Relaxed surfaces of Mo2O3 (Pbcn)

Miller indices refer to the conventional cell with roughly a = 7.6 Å, b = 5.5 Å, c = 5.6 Å. A slab's termination, or an adsorbate's site, needn't be the most stable one. Unless it was free, the lattice is the bulk crystal's, which may come from another functional.

A (100) slab with CO added as an adsorbate (CMo16O25), relaxed in r2SCAN+U with the first 12 atoms held:
42
Lattice="5.4274 5.6098 0 -5.4274 5.6098 0 0 0 20.7189" pbc="T T F"
O -3.248 3.485 6.082
O 2.182 3.487 6.081
O -2.19 6.291 6.081
O 3.239 6.292 6.081
Mo -1.456 2.566 6.484
Mo -3.981 5.369 6.483
Mo 1.449 5.37 6.483
Mo -1.456 8.175 6.484
O 0.273 1.39 7.134
O -0.279 4.195 7.134
O 0.272 6.998 7.135
O -0.282 9.804 7.136
Mo -1.35 5.797 7.948
Mo 4.078 5.799 7.948
Mo 1.343 8.602 7.949
Mo 1.34 2.99 7.962
O -3.295 5 8.395
O 2.133 5 8.398
O -2.138 7.803 8.401
O 3.286 7.801 8.393
O -0.572 5.005 9.817
O 0.577 7.805 9.822
O -0.575 10.61 9.818
O 0.596 2.213 9.859
Mo -1.352 2.992 10.256
Mo -4.062 5.817 10.262
Mo 1.368 5.803 10.267
Mo -1.364 8.604 10.268
O -2.985 4.205 11.077
O 2.428 4.181 11.075
O -2.447 7.012 11.099
O 2.99 7.01 11.081
Mo -1.258 5.379 11.725
Mo 4.154 5.377 11.722
Mo 1.266 8.19 11.731
Mo 1.309 2.581 11.854
O 0.52 0.7 12.117
O -0.5 3.493 12.104
O 0.529 6.304 12.135
O -0.529 9.108 12.135
C 1.945 2.821 13.866
O 2.259 2.941 14.952
